Relaxed structures from a DFT study of the aqueous cleavage of the Si-O bond of Si(OSiH3)F2-OSiH3 (a cluster model of SiO2) by HF with acetic acid; 3 further explicit waters, its parts already together

They can include metastable forms and fragments. Learned potentials proposed many of the starting structures.

The reactants' complex (2 C, 3 F, 17 H, 7 O and 3 Si atoms, singlet), relaxed in B3LYP-D4 in a continuum of water:
32
pbc="F F F"
F -2.161 0.119 0.487
Si -1.094 0.49 1.612
F -1.989 0.917 2.865
O -0.266 -0.821 1.997
Si 1.263 -1.442 2.263
O -0.198 1.721 1.154
Si 0.09 3.322 0.821
F -2.497 -1.268 -2.898
C 2.99 0.742 -0.846
C 1.558 0.433 -1.166
O 0.946 1.375 -1.852
O 0.997 -0.595 -0.787
O -1.599 1.216 -2.344
O -1.973 -3.131 0.854
O -0.916 -2.349 -1.508
H 1.316 -1.84 3.688
H 2.275 -0.404 1.988
H 1.437 -2.628 1.402
H -0.695 3.715 -0.368
H -0.324 4.123 1.995
H 1.538 3.471 0.576
H -1.803 -1.778 -2.261
H 3.537 -0.179 -0.615
H 3.468 1.289 -1.67
H 3.004 1.393 0.044
H -0.044 1.194 -2.007
H -1.964 0.332 -2.582
H -2.083 1.474 -1.544
H -1.536 -2.548 1.498
H -1.711 -4.028 1.117
H -1.316 -2.66 -0.652
H -0.25 -1.658 -1.26

The products' complex (2 C, 3 F, 17 H, 7 O and 3 Si atoms, singlet), relaxed in B3LYP-D4 in a continuum of water:
32
pbc="F F F"
F 0.364 -1.95 -0.897
Si 1.682 -1.005 -0.406
F 2.996 -0.083 0.138
O 1.468 0.035 -1.694
Si 0.514 -0.08 -3.053
O 1.772 2.604 -0.829
Si 2.582 2.965 0.578
F 2.665 -2.299 -0.571
C -3.291 -3.346 1.609
C -2.347 -2.217 1.337
O -1.116 -2.442 1.752
O -2.69 -1.175 0.77
O -0.966 2.598 -0.891
O -1.212 0.927 0.975
O 0.87 -0.721 1.056
H 0.847 -1.308 -3.81
H -0.924 -0.068 -2.709
H 0.835 1.113 -3.87
H 4.034 2.701 0.453
H 2.356 4.415 0.784
H 2.032 2.217 1.733
H -1.861 0.161 0.804
H -3.224 -3.638 2.668
H -2.985 -4.217 1.008
H -4.318 -3.06 1.354
H -0.461 -1.735 1.493
H -1.366 3.456 -0.676
H 0.012 2.75 -0.903
H -0.331 0.459 1.024
H 1.814 1.677 -1.168
H 1.423 -0.344 1.759
H -1.173 1.61 0.182

An intermediate (2 C, 3 F, 17 H, 7 O and 3 Si atoms, singlet), relaxed in B3LYP-D4 in a continuum of water:
32
pbc="F F F"
F -2.637 1.671 1.6
Si -1.296 0.768 1.042
F -1.55 -0.306 2.248
O -0.274 2.06 1.276
Si -0.547 3.61 1.816
O -2.019 0.525 -0.437
Si -3.528 0.931 -1.01
F 0.042 -0.179 0.54
C 1.919 -4.664 0.381
C 1.695 -3.204 0.133
O 2.493 -2.493 -0.48
O 0.563 -2.748 0.634
O 2.289 1.66 0.26
O -0.244 -0.193 -2.454
O 2.136 -0.145 -1.536
H 0.77 4.286 1.768
H -1.499 4.319 0.932
H -1.049 3.603 3.209
H -3.59 0.391 -2.388
H -4.588 0.31 -0.185
H -3.704 2.401 -1.05
H 0.441 -1.77 0.505
H 1.94 -4.847 1.467
H 1.073 -5.236 -0.032
H 2.858 -4.993 -0.076
H 2.202 0.598 -0.823
H 1.386 1.791 0.633
H 2.56 2.527 -0.08
H -0.87 0.052 -1.733
H -0.404 0.446 -3.166
H 2.254 -1.037 -1.071
H 1.179 -0.133 -1.922

An intermediate (2 C, 3 F, 17 H, 7 O and 3 Si atoms, singlet), relaxed in B3LYP-D4 in a continuum of water:
32
pbc="F F F"
F 0.862 1.156 3.028
Si 0.367 1.426 1.429
F -1.227 1.68 1.884
O 0.184 -0.281 1.169
Si 0.641 -1.548 2.124
O 0.034 1.702 -0.284
Si -0.248 3.149 -1.035
F 0.775 3.065 1.597
C -3.593 -2.34 -1.065
C -2.245 -1.728 -0.851
O -2.168 -0.952 0.208
O -1.284 -1.934 -1.6
O 0.594 -0.191 -1.842
O 2.954 -0.718 -0.835
O 2.271 1.204 0.96
H 0.337 -2.78 1.355
H -0.117 -1.594 3.398
H 2.094 -1.515 2.417
H 0.987 3.962 -1.154
H -0.723 2.816 -2.401
H -1.293 3.935 -0.338
H 3.138 -1.59 -0.447
H -3.833 -2.989 -0.207
H -4.354 -1.546 -1.098
H -3.611 -2.923 -1.993
H -1.232 -0.635 0.418
H 1.493 -0.515 -1.531
H -0.092 -0.932 -1.706
H 3.716 -0.517 -1.403
H 0.336 0.584 -1.19
H 2.707 2.031 0.698
H 2.531 0.514 0.295

An intermediate (2 C, 3 F, 17 H, 7 O and 3 Si atoms, singlet), relaxed in B3LYP-D4 in a continuum of water:
32
pbc="F F F"
F 0.491 -1.373 1.907
Si 0.725 -1.722 0.241
F 2.382 -1.86 0.499
O 0.798 -1.889 -1.441
Si 1.884 -1.726 -2.643
O 1.037 0.166 0.06
Si 2.375 1.026 0.638
F 0.414 -3.335 0.527
C -2.192 2.48 2.978
C -1.623 1.221 2.404
O -0.521 0.807 3.006
O -2.124 0.618 1.454
O -1.997 -0.763 -2.359
O -0.37 1.356 -1.684
O -1.072 -1.342 0.071
H 1.161 -1.834 -3.935
H 2.567 -0.407 -2.594
H 2.923 -2.788 -2.595
H 2.007 2.45 0.484
H 3.576 0.721 -0.164
H 2.578 0.68 2.056
H 0.46 0.646 -0.656
H -2.369 2.346 4.056
H -3.125 2.747 2.468
H -1.454 3.289 2.864
H -0.168 -0.026 2.596
H -1.721 -1.335 -3.094
H -2.957 -0.658 -2.454
H -0.982 0.682 -2.06
H 0.182 1.65 -2.426
H -1.417 -1.207 -0.856
H -1.465 -0.619 0.65
